Relaxed structures: Fm-3m TaC(100) on Pm-3m ZrRu(100)

1 cell of TaC(100) on 1 of ZrRu(100), with [01-1] along [010]; the film is strained by +3.3% and +3.3% in the plane and −0.8% along its normal. The learned potential PET-MAD placed the film on the substrate, for up to three pairs of terminations. DFT then relaxed up to 6 Å on each side of the interface, with the rest of the substrate held and the rest of the film rigid, and the same atoms of each slab alone.

The interface (6 C, 4 Ru, 6 Ta and 4 Zr atoms), relaxed in r2SCAN+rVV10:
20
Lattice="3.2541 0 0 0 3.2541 0 0 0 38.4" pbc="T T F"
Zr 0 0.003 7.036
Ru 1.626 1.625 8.589
Zr 0.004 0.003 10.281
Ru 1.627 1.627 11.902
Zr 3.252 0 13.511
Ru 1.624 1.629 15.13
Zr 3.25 0.003 16.768
Ru 1.622 1.631 18.302
Ta 3.248 0.005 20.247
C 1.621 1.633 20.304
C 3.247 0.006 22.393
Ta 1.62 1.633 22.421
C 1.621 1.633 24.609
Ta 3.248 0.006 24.654
C 3.247 0.006 26.805
Ta 1.62 1.633 26.805
Ta 3.249 0.005 28.963
C 1.622 1.633 29.031
Ta 1.625 1.636 31.071
C 3.251 0.007 31.276

The strained slab of Fm-3m TaC(100) alone (6 C and 6 Ta atoms), relaxed in r2SCAN+rVV10:
12
Lattice="3.2541 0 0 0 3.2541 0 0 0 25.6" pbc="T T F"
C 1.613 1.637 7.255
Ta 3.24 0.01 7.438
C 3.24 0.01 9.484
Ta 1.613 1.637 9.544
Ta 3.241 0.012 11.673
C 1.614 1.64 11.714
C 3.24 0.01 13.9
Ta 1.613 1.637 13.9
Ta 3.242 0.009 16.059
C 1.615 1.637 16.126
Ta 1.618 1.64 18.166
C 3.244 0.01 18.371

The interface (6 C, 4 Ru, 6 Ta and 4 Zr atoms), relaxed in r2SCAN+rVV10:
20
Lattice="3.2541 0 0 0 3.2541 0 0 0 38.4" pbc="T T F"
Ru 1.625 1.621 6.992
Zr 3.253 3.247 8.245
Ru 1.626 1.624 9.978
Zr 0 0 11.536
Ru 1.625 1.632 13.194
Zr 3.251 0.008 14.782
Ru 1.623 1.638 16.425
Zr 3.248 0.015 18.002
C 3.246 0.02 20.242
Ta 1.619 1.647 20.386
Ta 3.245 0.021 22.468
C 1.619 1.649 22.478
Ta 1.621 1.65 24.649
C 3.246 0.022 24.681
Ta 3.244 0.023 26.868
C 1.617 1.65 26.868
Ta 1.619 1.648 29.027
C 3.247 0.023 29.094
Ta 3.249 0.025 31.134
C 1.622 1.65 31.339
